Crystal record: Cu2GaN2I (I-4m2)

Cu2GaN2I was built from Cu2AlN2I (I-4m2; itself a randomly generated crystal) by replacing Al by Ga.

PBE: plane-wave DFT (VASP), gave the structure
SevenNet-l3i5: machine-learned potential, relaxed for itself
PBEsol: plane-wave DFT (Quantum ESPRESSO), relaxed for itself

Computing times, on virtual CPUs of a shared server
Method | k-points | One run
PBE (VASP) | 10×10×10 | not given
PBEsol (Quantum ESPRESSO) | 10×10×10 | 2.1 min on 4 CPUs
r2SCAN (GPAW) | 10×10×10 | not given
SevenNet-l3i5 | n/a | under 1 s on 1 CPU
One run is the wall time to compute the 6-atom cell from scratch, at fixed geometry with those k-points, plus any analysis of its bands, orbitals and charges, which differs between methods.

The density of states is a broadened average over interpolated bands, and can be 20% or more from the value at the Fermi level itself. The formation energy's elemental references include the I2 molecule.

data_Cu2GaN2I
_symmetry_space_group_name_H-M 'I-4m2'
_symmetry_Int_Tables_number 119
_cell_length_a 3.907
_cell_length_b 3.907
_cell_length_c 11.144
_cell_angle_alpha 90
_cell_angle_beta 90
_cell_angle_gamma 90
loop_
_atom_site_label
_atom_site_fract_x
_atom_site_fract_y
_atom_site_fract_z
N1 0 0 0.3114
Ga1 0.5 0 0.25
Cu1 0 0 0.5
Cu2 0 0.5 0.25
I1 0 0 0

Property | PBE | SevenNet-l3i5 | PBEsol
Formation energy (eV/atom) | 0.368 | 0.327 | 0.240
Volume per atom (Å³) | 14.18 | 14.09 | 13.42
Bulk modulus (GPa) | n/a | 114 | n/a
Density of states at E_F (states/eV per atom) | 0.38 | n/a | 0.38
Shear modulus (GPa) | n/a | 26 | n/a
Highest phonon at Γ (cm⁻¹) | n/a | 409 | n/a

It has no band gap in PBE, and the states at the Fermi level are mainly Cu d and N p. Local-orbital BLYP in the program SIESTA disagrees on the volume per atom, giving 15.21 Å³.

At 0 K, local-orbital BLYP in the program SIESTA finds no imaginary vibration at the zone centre, though SevenNet-l3i5 finds it unstable, with imaginary vibration in a supercell of 48 atoms (down to 43i cm⁻¹). In PBE it is unstable against its elements.